Relaxed structures from a DFT study of an adlayer of PF3 on Ni-terminated δ-Ni2Si(100) (axes b < a < c)

They can include metastable forms and reference structures, such as a clean host or a free molecule. Learned potentials proposed many of the starting structures, and made any amorphous part.

A slab (F9Ni48P3Si24), relaxed in rev-vdW-DF2 with the first 32 atoms held:
84
Lattice="10.2355 0 0 -0.551 10.2207 0 0 0 22.5" pbc="T T F"
Ni 0.311 1.679 6
Ni 7.85 4.234 6
Ni 5.154 6.789 6
Ni 2.457 9.344 6
Ni 4.737 0.949 6.646
Ni 2.041 3.504 6.646
Ni 9.58 6.059 6.646
Ni 6.883 8.614 6.646
Si 9.008 0.055 6.872
Si 6.311 2.61 6.872
Si 3.615 5.165 6.872
Si 0.918 7.72 6.872
Si 2.542 1.332 7.232
Si -0.155 3.887 7.232
Si 7.384 6.443 7.232
Si 4.687 8.998 7.232
Ni 8.507 2.226 7.459
Ni 5.81 4.782 7.459
Ni 3.114 7.337 7.459
Ni 0.417 9.892 7.459
Ni 6.777 0.401 8.104
Ni 4.081 2.956 8.104
Ni 1.384 5.511 8.104
Ni 8.923 8.067 8.104
Ni 0.762 2.154 8.508
Ni 8.3 4.709 8.508
Ni 5.604 7.264 8.508
Ni 2.907 9.819 8.508
Ni 9.268 0.329 9.154
Ni 6.571 2.884 9.154
Ni 3.874 5.439 9.154
Ni 1.178 7.994 9.154
Si 4.995 1.218 9.303
Si 2.3 3.779 9.321
Si 9.84 6.332 9.321
Si 7.138 8.886 9.303
Si 8.736 2.468 9.782
Si 6.031 5.014 9.795
Si 3.332 7.567 9.794
Si 0.637 10.125 9.795
Ni 2.773 1.578 9.906
Ni 0.078 4.133 9.921
Ni 7.617 6.687 9.906
Ni 4.918 9.241 9.903
Ni 7.199 0.846 10.531
Ni 4.496 3.377 10.574
Ni 1.787 5.937 10.571
Ni 9.32 8.504 10.574
Ni 0.348 1.719 11.054
Ni 7.888 4.272 11.054
Ni 5.184 6.824 11.051
Ni 2.49 9.377 11.051
Ni 4.718 0.92 11.517
Ni 2.031 3.486 11.543
Ni 9.562 6.048 11.543
Ni 6.855 8.594 11.518
Si 2.529 1.317 12.22
Ni 8.486 2.205 12.241
Si 6.251 2.543 12.183
Si -0.16 3.882 12.241
Ni 5.791 4.761 12.245
Si 3.554 5.087 12.213
Si 7.37 6.429 12.22
Ni 3.086 7.307 12.237
Si 0.843 7.655 12.213
Si 4.664 8.973 12.224
Ni 0.398 9.871 12.245
Si 8.393 10.212 12.183
Ni 6.738 0.36 12.86
Ni 4.065 2.898 12.959
Ni 1.363 5.489 12.97
Ni 8.866 8.048 12.959
P 4.233 2.517 14.994
P 1.476 5.608 15.04
P 8.478 8.195 14.994
F 4.877 1.132 15.411
F 7.06 8.765 15.412
F 2.869 5.357 15.743
F 1.151 6.986 15.743
F 2.944 2.432 15.901
F 5.111 3.443 15.918
F 8.462 6.904 15.902
F 9.355 9.122 15.917
F 0.594 4.677 15.957

A slab (F9Ni48P3Si24), relaxed in rev-vdW-DF2 with the first 32 atoms held:
84
Lattice="10.2355 0 0 -0.551 10.2207 0 0 0 22.5" pbc="T T F"
Ni 0.311 1.679 6
Ni 7.85 4.234 6
Ni 5.154 6.789 6
Ni 2.457 9.344 6
Ni 4.737 0.949 6.646
Ni 2.041 3.504 6.646
Ni 9.58 6.059 6.646
Ni 6.883 8.614 6.646
Si 9.008 0.055 6.872
Si 6.311 2.61 6.872
Si 3.615 5.165 6.872
Si 0.918 7.72 6.872
Si 2.542 1.332 7.232
Si -0.155 3.887 7.232
Si 7.384 6.443 7.232
Si 4.687 8.998 7.232
Ni 8.507 2.226 7.459
Ni 5.81 4.782 7.459
Ni 3.114 7.337 7.459
Ni 0.417 9.892 7.459
Ni 6.777 0.401 8.104
Ni 4.081 2.956 8.104
Ni 1.384 5.511 8.104
Ni 8.923 8.067 8.104
Ni 0.762 2.154 8.508
Ni 8.3 4.709 8.508
Ni 5.604 7.264 8.508
Ni 2.907 9.819 8.508
Ni 9.268 0.329 9.154
Ni 6.571 2.884 9.154
Ni 3.874 5.439 9.154
Ni 1.178 7.994 9.154
Si 4.996 1.223 9.321
Si 2.301 3.777 9.321
Si 9.835 6.331 9.303
Si 7.141 8.883 9.303
Si 8.727 2.459 9.795
Si 6.029 5.012 9.795
Si 3.334 7.569 9.795
Si 0.646 10.133 9.782
Ni 2.774 1.578 9.921
Ni 0.078 4.132 9.906
Ni 7.614 6.686 9.903
Ni 4.919 9.243 9.906
Ni 9.344 8.511 10.531
Ni 7.193 0.822 10.574
Ni 4.484 3.381 10.571
Ni 1.781 5.949 10.574
Ni 0.349 1.717 11.054
Ni 7.881 4.269 11.051
Ni 5.187 6.821 11.051
Ni 2.493 9.384 11.055
Ni 4.727 0.93 11.543
Ni 2.023 3.492 11.543
Ni 9.552 6.038 11.517
Ni 6.864 8.585 11.517
Si 2.537 1.327 12.24
Ni 8.487 2.206 12.245
Si 6.25 2.531 12.213
Si -0.169 3.874 12.219
Ni 5.782 4.752 12.237
Si 3.539 5.099 12.214
Si 7.361 6.418 12.224
Ni 3.094 7.316 12.245
Si 0.854 7.656 12.184
Si 4.675 8.983 12.22
Ni 0.396 9.87 12.241
Si 8.397 10.208 12.182
Ni 8.884 8.025 12.86
Ni 6.762 0.343 12.959
Ni 4.059 2.933 12.97
Ni 1.327 5.492 12.959
P 4.171 3.049 15.04
P 0.935 5.634 14.994
P 6.382 10.183 14.994
F 9.752 6.202 15.411
F 7.029 8.799 15.411
F 5.565 2.799 15.743
F 3.844 4.425 15.746
F 7.811 0.89 15.916
F 0.918 4.341 15.898
F 1.811 6.559 15.921
F 5.095 10.095 15.903
F 3.29 2.115 15.955

A slab (F12Ni48P4Si24), relaxed in rev-vdW-DF2 with the first 32 atoms held:
88
Lattice="10.2355 0 0 -0.551 10.2207 0 0 0 22.5" pbc="T T F"
Ni 0.311 1.679 6
Ni 7.85 4.234 6
Ni 5.154 6.789 6
Ni 2.457 9.344 6
Ni 4.737 0.949 6.646
Ni 2.041 3.504 6.646
Ni 9.58 6.059 6.646
Ni 6.883 8.614 6.646
Si 9.008 0.055 6.872
Si 6.311 2.61 6.872
Si 3.615 5.165 6.872
Si 0.918 7.72 6.872
Si 2.542 1.332 7.232
Si -0.155 3.887 7.232
Si 7.384 6.443 7.232
Si 4.687 8.998 7.232
Ni 8.507 2.226 7.459
Ni 5.81 4.782 7.459
Ni 3.114 7.337 7.459
Ni 0.417 9.892 7.459
Ni 6.777 0.401 8.104
Ni 4.081 2.956 8.104
Ni 1.384 5.511 8.104
Ni 8.923 8.067 8.104
Ni 0.762 2.154 8.508
Ni 8.3 4.709 8.508
Ni 5.604 7.264 8.508
Ni 2.907 9.819 8.508
Ni 9.268 0.329 9.154
Ni 6.571 2.884 9.154
Ni 3.874 5.439 9.154
Ni 1.178 7.994 9.154
Si 5 1.221 9.327
Si 2.298 3.778 9.302
Si 9.839 6.331 9.302
Si 7.14 8.891 9.327
Si 3.364 7.601 9.721
Si 8.734 2.466 9.792
Si 6.027 5.018 9.798
Si 0.642 10.121 9.798
Ni 2.773 1.571 9.909
Ni 0.092 4.148 9.9
Ni 7.61 6.687 9.909
Ni 4.923 9.246 9.931
Ni 7.181 0.827 10.566
Ni 4.484 3.375 10.567
Ni 1.887 6.042 10.597
Ni 9.319 8.492 10.567
Ni 0.344 1.716 11.048
Ni 7.886 4.268 11.048
Ni 5.091 6.821 11.071
Ni 2.492 9.284 11.071
Ni 4.699 0.914 11.548
Ni 2.014 3.486 11.514
Ni 9.564 6.032 11.513
Ni 6.85 8.574 11.548
Si 3.55 5.111 12.146
Si 0.868 7.653 12.146
Si 2.519 1.306 12.22
Ni 8.474 2.192 12.227
Si 6.226 2.535 12.196
Si -0.182 3.858 12.218
Ni 5.787 4.752 12.231
Si 7.359 6.418 12.22
Ni 0.388 9.867 12.231
Si 8.386 10.185 12.196
Si 4.671 8.981 12.252
Ni 3.103 7.326 12.634
Ni 4.014 2.939 12.947
Ni 1.324 5.448 12.884
Ni 8.91 7.999 12.947
Ni 6.756 0.379 12.964
P 3.233 7.468 14.698
P 6.976 0.612 15.02
P 3.623 2.994 14.986
P 8.981 7.612 14.986
F 2.153 3.372 15.428
F 9.438 6.165 15.43
F 4.613 7.183 15.4
F 2.871 8.832 15.396
F 8.414 0.407 15.647
F 6.692 2.037 15.646
F 2.336 6.523 15.603
F 3.778 1.689 15.859
F 4.394 3.999 15.925
F 7.668 7.697 15.855
F -0.295 8.437 15.927
F 5.61 9.972 16.057

A slab (F12Ni48P4Si24), relaxed in rev-vdW-DF2 with the first 32 atoms held:
88
Lattice="10.2355 0 0 -0.551 10.2207 0 0 0 22.5" pbc="T T F"
Ni 0.311 1.679 6
Ni 7.85 4.234 6
Ni 5.154 6.789 6
Ni 2.457 9.344 6
Ni 4.737 0.949 6.646
Ni 2.041 3.504 6.646
Ni 9.58 6.059 6.646
Ni 6.883 8.614 6.646
Si 9.008 0.055 6.872
Si 6.311 2.61 6.872
Si 3.615 5.165 6.872
Si 0.918 7.72 6.872
Si 2.542 1.332 7.232
Si -0.155 3.887 7.232
Si 7.384 6.443 7.232
Si 4.687 8.998 7.232
Ni 8.507 2.226 7.459
Ni 5.81 4.782 7.459
Ni 3.114 7.337 7.459
Ni 0.417 9.892 7.459
Ni 6.777 0.401 8.104
Ni 4.081 2.956 8.104
Ni 1.384 5.511 8.104
Ni 8.923 8.067 8.104
Ni 0.762 2.154 8.508
Ni 8.3 4.709 8.508
Ni 5.604 7.264 8.508
Ni 2.907 9.819 8.508
Ni 9.268 0.329 9.154
Ni 6.571 2.884 9.154
Ni 3.874 5.439 9.154
Ni 1.178 7.994 9.154
Si 4.999 1.217 9.306
Si 2.294 3.779 9.306
Si 9.841 6.327 9.306
Si 7.136 8.89 9.306
Si 8.73 2.462 9.789
Si 6.032 5.015 9.793
Si 3.336 7.572 9.789
Si 0.638 10.126 9.793
Ni 2.779 1.583 9.893
Ni 0.072 4.127 9.918
Ni 7.621 6.693 9.893
Ni 4.915 9.238 9.918
Ni 7.186 0.833 10.563
Ni 4.486 3.384 10.573
Ni 1.793 5.943 10.563
Ni 9.328 8.494 10.573
Ni 0.351 1.714 11.054
Ni 7.883 4.275 11.055
Ni 5.193 6.824 11.054
Ni 2.49 9.385 11.055
Ni 4.734 0.922 11.522
Ni 2.014 3.499 11.522
Ni 9.576 6.032 11.522
Ni 6.856 8.609 11.522
Si 2.52 1.309 12.178
Ni 8.497 2.216 12.23
Si 6.244 2.547 12.174
Si 3.555 5.094 12.174
Si 7.362 6.42 12.179
Ni 3.104 7.326 12.229
Si 0.851 7.658 12.174
Si 8.397 10.204 12.175
Si -0.154 3.888 12.261
Ni 5.782 4.752 12.26
Si 4.688 8.999 12.261
Ni 0.389 9.863 12.26
Ni 4.025 2.897 12.946
Ni 8.867 8.008 12.946
Ni 6.778 0.402 12.97
Ni 1.385 5.513 12.97
P 3.624 2.478 14.947
P 8.47 7.588 14.947
P 7.114 0.759 15.001
P 1.726 5.873 15
F 3.85 0.99 15.429
F 2.124 2.623 15.423
F 8.697 6.099 15.427
F 6.97 7.731 15.426
F 8.591 0.595 15.54
F 6.867 2.223 15.54
F 3.203 5.71 15.536
F 1.479 7.338 15.538
F 4.31 3.206 16.16
F 0.991 5.094 16.153
F 9.157 8.316 16.16
F 5.826 10.199 16.151

A slab (F12Ni48P4Si24), relaxed in rev-vdW-DF2 with the first 32 atoms held:
88
Lattice="10.2355 0 0 -0.551 10.2207 0 0 0 22.5" pbc="T T F"
Ni 0.311 1.679 6
Ni 7.85 4.234 6
Ni 5.154 6.789 6
Ni 2.457 9.344 6
Ni 4.737 0.949 6.646
Ni 2.041 3.504 6.646
Ni 9.58 6.059 6.646
Ni 6.883 8.614 6.646
Si 9.008 0.055 6.872
Si 6.311 2.61 6.872
Si 3.615 5.165 6.872
Si 0.918 7.72 6.872
Si 2.542 1.332 7.232
Si -0.155 3.887 7.232
Si 7.384 6.443 7.232
Si 4.687 8.998 7.232
Ni 8.507 2.226 7.459
Ni 5.81 4.782 7.459
Ni 3.114 7.337 7.459
Ni 0.417 9.892 7.459
Ni 6.777 0.401 8.104
Ni 4.081 2.956 8.104
Ni 1.384 5.511 8.104
Ni 8.923 8.067 8.104
Ni 0.762 2.154 8.508
Ni 8.3 4.709 8.508
Ni 5.604 7.264 8.508
Ni 2.907 9.819 8.508
Ni 9.268 0.329 9.154
Ni 6.571 2.884 9.154
Ni 3.874 5.439 9.154
Ni 1.178 7.994 9.154
Si 4.999 1.216 9.308
Si 2.293 3.779 9.304
Si 9.841 6.327 9.308
Si 7.136 8.89 9.305
Si 8.73 2.462 9.788
Si 6.032 5.015 9.793
Si 3.337 7.573 9.788
Si 0.639 10.126 9.793
Ni 2.78 1.583 9.893
Ni 0.072 4.127 9.919
Ni 7.622 6.693 9.894
Ni 4.915 9.238 9.919
Ni 7.186 0.834 10.563
Ni 4.487 3.383 10.573
Ni 1.793 5.945 10.562
Ni 9.328 8.493 10.573
Ni 0.351 1.714 11.055
Ni 7.884 4.277 11.053
Ni 5.194 6.824 11.055
Ni 2.491 9.388 11.052
Ni 4.734 0.922 11.526
Ni 2.013 3.5 11.52
Ni 9.577 6.032 11.526
Ni 6.856 8.61 11.521
Si 2.519 1.309 12.177
Ni 8.496 2.219 12.227
Si 6.242 2.546 12.177
Si 3.559 5.097 12.162
Si 7.362 6.419 12.179
Ni 3.104 7.33 12.226
Si 0.85 7.657 12.174
Si 8.401 10.207 12.167
Si -0.151 3.889 12.265
Ni 5.784 4.75 12.261
Si 4.691 8.999 12.263
Ni 0.39 9.861 12.26
Ni 4.019 2.9 12.946
Ni 8.864 8.01 12.947
Ni 6.785 0.402 12.972
Ni 1.394 5.513 12.973
P 3.609 2.479 14.946
P 8.469 7.589 14.949
P 7.131 0.783 14.998
P 1.761 5.908 14.992
F 2.091 2.489 15.384
F 6.956 7.599 15.4
F 8.63 0.771 15.495
F 3.962 1.031 15.472
F 3.266 5.903 15.473
F 8.829 6.141 15.473
F 6.747 2.209 15.562
F 1.379 7.336 15.552
F 4.189 3.303 16.154
F 1.158 5.048 16.166
F 9.059 8.414 16.152
F 5.962 10.138 16.158

A slab (F15Ni48P5Si24), relaxed in rev-vdW-DF2 with the first 32 atoms held:
92
Lattice="10.2355 0 0 -0.551 10.2207 0 0 0 22.5" pbc="T T F"
Ni 0.311 1.679 6
Ni 7.85 4.234 6
Ni 5.154 6.789 6
Ni 2.457 9.344 6
Ni 4.737 0.949 6.646
Ni 2.041 3.504 6.646
Ni 9.58 6.059 6.646
Ni 6.883 8.614 6.646
Si 9.008 0.055 6.872
Si 6.311 2.61 6.872
Si 3.615 5.165 6.872
Si 0.918 7.72 6.872
Si 2.542 1.332 7.232
Si -0.155 3.887 7.232
Si 7.384 6.443 7.232
Si 4.687 8.998 7.232
Ni 8.507 2.226 7.459
Ni 5.81 4.782 7.459
Ni 3.114 7.337 7.459
Ni 0.417 9.892 7.459
Ni 6.777 0.401 8.104
Ni 4.081 2.956 8.104
Ni 1.384 5.511 8.104
Ni 8.923 8.067 8.104
Ni 0.762 2.154 8.508
Ni 8.3 4.709 8.508
Ni 5.604 7.264 8.508
Ni 2.907 9.819 8.508
Ni 9.268 0.329 9.154
Ni 6.571 2.884 9.154
Ni 3.874 5.439 9.154
Ni 1.178 7.994 9.154
Si 5.008 1.22 9.302
Si 2.293 3.788 9.292
Si 9.838 6.332 9.324
Si 7.141 8.887 9.321
Si 6.05 5.031 9.723
Si 8.719 2.464 9.799
Si 3.345 7.564 9.793
Si 0.648 10.139 9.787
Ni 2.807 1.615 9.869
Ni 0.061 4.128 9.917
Ni 7.618 6.689 9.915
Ni 4.917 9.231 9.916
Ni 7.185 0.817 10.565
Ni 1.779 5.947 10.557
Ni 9.323 8.494 10.556
Ni 4.585 3.473 10.698
Ni 0.346 1.728 11.05
Ni 2.498 9.384 11.045
Ni 7.781 4.265 11.071
Ni 5.194 6.709 11.083
Ni 4.731 0.938 11.513
Ni 2.02 3.512 11.499
Ni 9.552 6.009 11.546
Ni 6.84 8.579 11.539
Si 2.5 1.294 12.111
Si 0.847 7.646 12.136
Ni 8.487 2.208 12.229
Si 6.233 2.546 12.215
Si 3.574 5.091 12.169
Si 7.364 6.419 12.212
Ni 3.098 7.321 12.221
Si 4.674 8.983 12.246
Ni 0.382 9.86 12.224
Si 8.379 10.201 12.173
Si -0.162 3.879 12.264
Ni 5.798 4.748 12.686
Ni 8.899 8.039 12.944
Ni 6.748 0.381 12.959
Ni 3.927 2.835 13.027
Ni 1.397 5.503 12.965
P 6.27 5.093 14.693
P 3.172 2.192 14.898
P 6.754 0.604 15.027
F 1.594 2.219 15.039
P 1.866 5.789 14.979
P 9.041 8.133 15.016
F 7.778 4.856 15.1
F 3.39 0.663 15.244
F 6.071 6.564 15.227
F 3.343 5.452 15.432
F 6.026 1.867 15.636
F 1.854 7.255 15.567
F -0.202 9.185 15.642
F 8.131 0.838 15.761
F 9.492 6.858 15.827
F 5.638 4.365 15.928
F 7.793 8.452 15.919
F 5.553 9.76 15.984
F 1.14 5.029 16.152
F 3.49 2.777 16.324

A slab (F15Ni48P5Si24), relaxed in rev-vdW-DF2 with the first 32 atoms held:
92
Lattice="10.2355 0 0 -0.551 10.2207 0 0 0 22.5" pbc="T T F"
Ni 0.311 1.679 6
Ni 7.85 4.234 6
Ni 5.154 6.789 6
Ni 2.457 9.344 6
Ni 4.737 0.949 6.646
Ni 2.041 3.504 6.646
Ni 9.58 6.059 6.646
Ni 6.883 8.614 6.646
Si 9.008 0.055 6.872
Si 6.311 2.61 6.872
Si 3.615 5.165 6.872
Si 0.918 7.72 6.872
Si 2.542 1.332 7.232
Si -0.155 3.887 7.232
Si 7.384 6.443 7.232
Si 4.687 8.998 7.232
Ni 8.507 2.226 7.459
Ni 5.81 4.782 7.459
Ni 3.114 7.337 7.459
Ni 0.417 9.892 7.459
Ni 6.777 0.401 8.104
Ni 4.081 2.956 8.104
Ni 1.384 5.511 8.104
Ni 8.923 8.067 8.104
Ni 0.762 2.154 8.508
Ni 8.3 4.709 8.508
Ni 5.604 7.264 8.508
Ni 2.907 9.819 8.508
Ni 9.268 0.329 9.154
Ni 6.571 2.884 9.154
Ni 3.874 5.439 9.154
Ni 1.178 7.994 9.154
Si 5.008 1.219 9.302
Si 2.293 3.788 9.293
Si 9.838 6.331 9.323
Si 7.142 8.887 9.32
Si 6.051 5.031 9.722
Si 8.72 2.465 9.799
Si 3.345 7.564 9.793
Si 0.649 10.139 9.787
Ni 2.808 1.615 9.869
Ni 0.062 4.128 9.918
Ni 7.619 6.689 9.914
Ni 4.917 9.231 9.916
Ni 7.186 0.817 10.565
Ni 1.78 5.947 10.557
Ni 9.324 8.494 10.556
Ni 4.586 3.473 10.698
Ni 0.348 1.728 11.049
Ni 2.5 9.385 11.045
Ni 7.782 4.266 11.071
Ni 5.195 6.709 11.083
Ni 4.733 0.938 11.513
Ni 2.022 3.512 11.5
Ni 9.554 6.009 11.546
Ni 6.841 8.58 11.539
Si 2.502 1.295 12.112
Si 0.849 7.646 12.136
Ni 8.488 2.209 12.228
Si 6.235 2.547 12.214
Si 3.576 5.091 12.17
Si 7.366 6.42 12.212
Ni 3.1 7.322 12.221
Si 4.676 8.984 12.247
Ni 0.384 9.861 12.223
Si 8.382 10.202 12.17
Si -0.16 3.88 12.264
Ni 5.8 4.749 12.688
Ni 8.9 8.04 12.944
Ni 6.751 0.382 12.959
Ni 3.931 2.835 13.027
Ni 1.399 5.503 12.965
P 6.278 5.093 14.695
P 3.187 2.186 14.9
P 6.775 0.615 15.024
F 1.61 2.207 15.048
P 1.868 5.78 14.98
P 9.052 8.134 15.015
F 7.786 4.844 15.097
F 3.413 0.656 15.24
F 6.093 6.567 15.228
F 3.344 5.435 15.431
F 6.056 1.883 15.633
F 1.863 7.243 15.574
F -0.18 9.178 15.636
F 8.159 0.85 15.744
F 9.497 6.854 15.822
F 5.643 4.373 15.932
F 7.812 8.462 15.925
F 5.58 9.779 15.994
F 1.139 5.018 16.149
F 3.51 2.766 16.327

A slab (F15Ni48P5Si24), relaxed in rev-vdW-DF2 with the first 32 atoms held:
92
Lattice="10.2355 0 0 -0.551 10.2207 0 0 0 22.5" pbc="T T F"
Ni 0.311 1.679 6
Ni 7.85 4.234 6
Ni 5.154 6.789 6
Ni 2.457 9.344 6
Ni 4.737 0.949 6.646
Ni 2.041 3.504 6.646
Ni 9.58 6.059 6.646
Ni 6.883 8.614 6.646
Si 9.008 0.055 6.872
Si 6.311 2.61 6.872
Si 3.615 5.165 6.872
Si 0.918 7.72 6.872
Si 2.542 1.332 7.232
Si -0.155 3.887 7.232
Si 7.384 6.443 7.232
Si 4.687 8.998 7.232
Ni 8.507 2.226 7.459
Ni 5.81 4.782 7.459
Ni 3.114 7.337 7.459
Ni 0.417 9.892 7.459
Ni 6.777 0.401 8.104
Ni 4.081 2.956 8.104
Ni 1.384 5.511 8.104
Ni 8.923 8.067 8.104
Ni 0.762 2.154 8.508
Ni 8.3 4.709 8.508
Ni 5.604 7.264 8.508
Ni 2.907 9.819 8.508
Ni 9.268 0.329 9.154
Ni 6.571 2.884 9.154
Ni 3.874 5.439 9.154
Ni 1.178 7.994 9.154
Si 5.007 1.216 9.293
Si 2.296 3.789 9.302
Si 9.838 6.332 9.321
Si 7.141 8.887 9.323
Si 6.047 5.035 9.723
Si 8.721 2.47 9.793
Si 3.34 7.561 9.799
Si 0.651 10.136 9.787
Ni 2.81 1.613 9.869
Ni 0.066 4.129 9.916
Ni 7.617 6.69 9.915
Ni 4.916 9.226 9.917
Ni 7.191 0.819 10.556
Ni 1.778 5.942 10.565
Ni 9.328 8.49 10.556
Ni 4.57 3.488 10.698
Ni 0.349 1.723 11.045
Ni 2.504 9.383 11.049
Ni 7.768 4.27 11.083
Ni 5.189 6.722 11.072
Ni 4.746 0.928 11.5
Ni 2.03 3.498 11.513
Ni 9.547 6.014 11.539
Ni 6.835 8.585 11.545
Si 2.506 1.289 12.111
Si 8.387 10.201 12.136
Ni 8.492 2.211 12.221
Si 6.24 2.565 12.171
Si -0.168 3.874 12.247
Si 3.556 5.085 12.214
Si 7.361 6.422 12.212
Ni 3.096 7.316 12.229
Si 0.848 7.639 12.172
Ni 0.388 9.856 12.224
Si 4.68 8.991 12.263
Ni 5.778 4.768 12.687
Ni 8.896 8.042 12.944
Ni 6.769 0.413 12.964
Ni 3.968 2.797 13.027
Ni 1.366 5.482 12.959
P 6.101 5.255 14.695
P 3.365 2.011 14.899
F 3.475 0.437 15.042
P 7.026 0.891 14.979
P 1.598 5.507 15.026
P 8.986 8.188 15.016
F 5.781 6.748 15.104
F 1.826 2.149 15.242
F 7.583 5.137 15.224
F 6.607 2.346 15.437
F 8.489 0.959 15.569
F 2.904 4.853 15.629
F -0.253 9.237 15.641
F 1.759 6.896 15.755
F 7.69 8.564 15.83
F 5.413 4.582 15.931
F 9.378 6.958 15.915
F 0.578 4.8 15.991
F 6.306 0.12 16.148
F 3.929 2.363 16.325

A slab (F15Ni48P5Si24), relaxed in rev-vdW-DF2 with the first 32 atoms held:
92
Lattice="10.2355 0 0 -0.551 10.2207 0 0 0 22.5" pbc="T T F"
Ni 0.311 1.679 6
Ni 7.85 4.234 6
Ni 5.154 6.789 6
Ni 2.457 9.344 6
Ni 4.737 0.949 6.646
Ni 2.041 3.504 6.646
Ni 9.58 6.059 6.646
Ni 6.883 8.614 6.646
Si 9.008 0.055 6.872
Si 6.311 2.61 6.872
Si 3.615 5.165 6.872
Si 0.918 7.72 6.872
Si 2.542 1.332 7.232
Si -0.155 3.887 7.232
Si 7.384 6.443 7.232
Si 4.687 8.998 7.232
Ni 8.507 2.226 7.459
Ni 5.81 4.782 7.459
Ni 3.114 7.337 7.459
Ni 0.417 9.892 7.459
Ni 6.777 0.401 8.104
Ni 4.081 2.956 8.104
Ni 1.384 5.511 8.104
Ni 8.923 8.067 8.104
Ni 0.762 2.154 8.508
Ni 8.3 4.709 8.508
Ni 5.604 7.264 8.508
Ni 2.907 9.819 8.508
Ni 9.268 0.329 9.154
Ni 6.571 2.884 9.154
Ni 3.874 5.439 9.154
Ni 1.178 7.994 9.154
Si 5.007 1.216 9.293
Si 2.297 3.789 9.302
Si 9.838 6.332 9.32
Si 7.141 8.887 9.323
Si 6.046 5.034 9.723
Si 8.721 2.469 9.794
Si 3.34 7.561 9.799
Si 0.651 10.136 9.787
Ni 2.809 1.613 9.869
Ni 0.066 4.129 9.916
Ni 7.617 6.689 9.915
Ni 4.916 9.227 9.917
Ni 7.19 0.819 10.557
Ni 1.778 5.942 10.565
Ni 9.328 8.49 10.556
Ni 4.57 3.487 10.698
Ni 0.349 1.723 11.045
Ni 2.503 9.382 11.049
Ni 7.769 4.27 11.082
Ni 5.189 6.721 11.072
Ni 4.745 0.929 11.501
Ni 2.029 3.498 11.513
Ni 9.547 6.014 11.539
Ni 6.835 8.584 11.545
Si 2.506 1.289 12.112
Si 8.386 10.201 12.138
Ni 8.492 2.21 12.221
Si 6.239 2.564 12.173
Si -0.169 3.874 12.247
Si 3.555 5.084 12.214
Si 7.361 6.422 12.212
Ni 3.096 7.316 12.229
Si 0.847 7.64 12.169
Ni 0.387 9.857 12.224
Si 4.679 8.99 12.263
Ni 5.778 4.767 12.687
Ni 8.896 8.041 12.944
Ni 6.768 0.411 12.963
Ni 3.967 2.799 13.027
Ni 1.366 5.484 12.959
P 6.111 5.248 14.694
P 3.355 2.024 14.901
P 7.013 0.88 14.982
P 1.606 5.519 15.024
P 8.988 8.187 15.015
F 3.464 0.451 15.051
F 5.805 6.742 15.107
F 1.813 2.164 15.234
F 7.595 5.116 15.215
F 6.579 2.328 15.444
F 8.474 0.958 15.577
F 2.92 4.875 15.622
F -0.25 9.235 15.639
F 1.762 6.913 15.747
F 7.695 8.565 15.834
F 5.424 4.58 15.933
F 9.379 6.955 15.912
F 0.597 4.81 15.999
F 6.295 0.097 16.143
F 3.909 2.381 16.329

A slab (F18Ni48P6Si24), relaxed in rev-vdW-DF2 with the first 32 atoms held:
96
Lattice="10.2355 0 0 -0.551 10.2207 0 0 0 22.5" pbc="T T F"
Ni 0.311 1.679 6
Ni 7.85 4.234 6
Ni 5.154 6.789 6
Ni 2.457 9.344 6
Ni 4.737 0.949 6.646
Ni 2.041 3.504 6.646
Ni 9.58 6.059 6.646
Ni 6.883 8.614 6.646
Si 9.008 0.055 6.872
Si 6.311 2.61 6.872
Si 3.615 5.165 6.872
Si 0.918 7.72 6.872
Si 2.542 1.332 7.232
Si -0.155 3.887 7.232
Si 7.384 6.443 7.232
Si 4.687 8.998 7.232
Ni 8.507 2.226 7.459
Ni 5.81 4.782 7.459
Ni 3.114 7.337 7.459
Ni 0.417 9.892 7.459
Ni 6.777 0.401 8.104
Ni 4.081 2.956 8.104
Ni 1.384 5.511 8.104
Ni 8.923 8.067 8.104
Ni 0.762 2.154 8.508
Ni 8.3 4.709 8.508
Ni 5.604 7.264 8.508
Ni 2.907 9.819 8.508
Ni 9.268 0.329 9.154
Ni 6.571 2.884 9.154
Ni 3.874 5.439 9.154
Ni 1.178 7.994 9.154
Si 5.008 1.22 9.294
Si 2.306 3.794 9.302
Si 9.844 6.34 9.311
Si 7.143 8.888 9.315
Si 6.031 5.036 9.748
Si 3.356 7.577 9.731
Si 8.733 2.476 9.785
Si 0.655 10.124 9.797
Ni 2.801 1.607 9.86
Ni 0.097 4.159 9.895
Ni 7.61 6.683 9.897
Ni 4.917 9.228 9.905
Ni 7.184 0.809 10.549
Ni 9.312 8.484 10.553
Ni 4.546 3.471 10.682
Ni 1.881 6.04 10.711
Ni 0.346 1.714 11.044
Ni 7.783 4.259 11.068
Ni 5.07 6.72 11.104
Ni 2.489 9.253 11.09
Ni 4.708 0.895 11.495
Ni 2.014 3.496 11.505
Ni 9.552 6.02 11.52
Ni 6.821 8.553 11.53
Si 2.49 1.261 12.095
Si 6.222 2.526 12.13
Si 8.371 10.173 12.136
Ni 8.473 2.182 12.207
Si 10.025 3.851 12.179
Si 7.344 6.404 12.182
Si 0.853 7.624 12.22
Si 4.671 8.963 12.219
Ni 0.369 9.839 12.219
Si 3.513 5.076 12.257
Ni 5.759 4.737 12.608
Ni 3.109 7.318 12.689
Ni 8.884 8.01 12.939
Ni 6.759 0.385 12.955
Ni 3.941 2.801 13.004
Ni 1.273 5.399 13.056
P 6.172 5.043 14.621
P 3.312 7.65 14.742
F 3.919 0.419 14.921
P 3.437 1.922 14.862
P 7.045 0.895 14.981
P 8.798 8.114 15.009
F 7.599 4.637 15.133
P 1.053 4.905 15.084
F 6.181 6.541 15.12
F 1.908 1.631 15.161
F 6.53 2.343 15.349
F 4.503 8.468 15.354
F 8.533 1.093 15.476
F -0.11 3.932 15.51
F 2.132 8.366 15.488
F 3.473 6.414 15.71
F 7.492 8.689 15.679
F 2.229 4.133 15.802
F 5.313 4.488 15.809
F -0.401 8.994 15.799
F 8.852 6.82 15.899
F 0.887 5.979 16.221
F 6.443 0.236 16.277
F 3.888 2.285 16.325
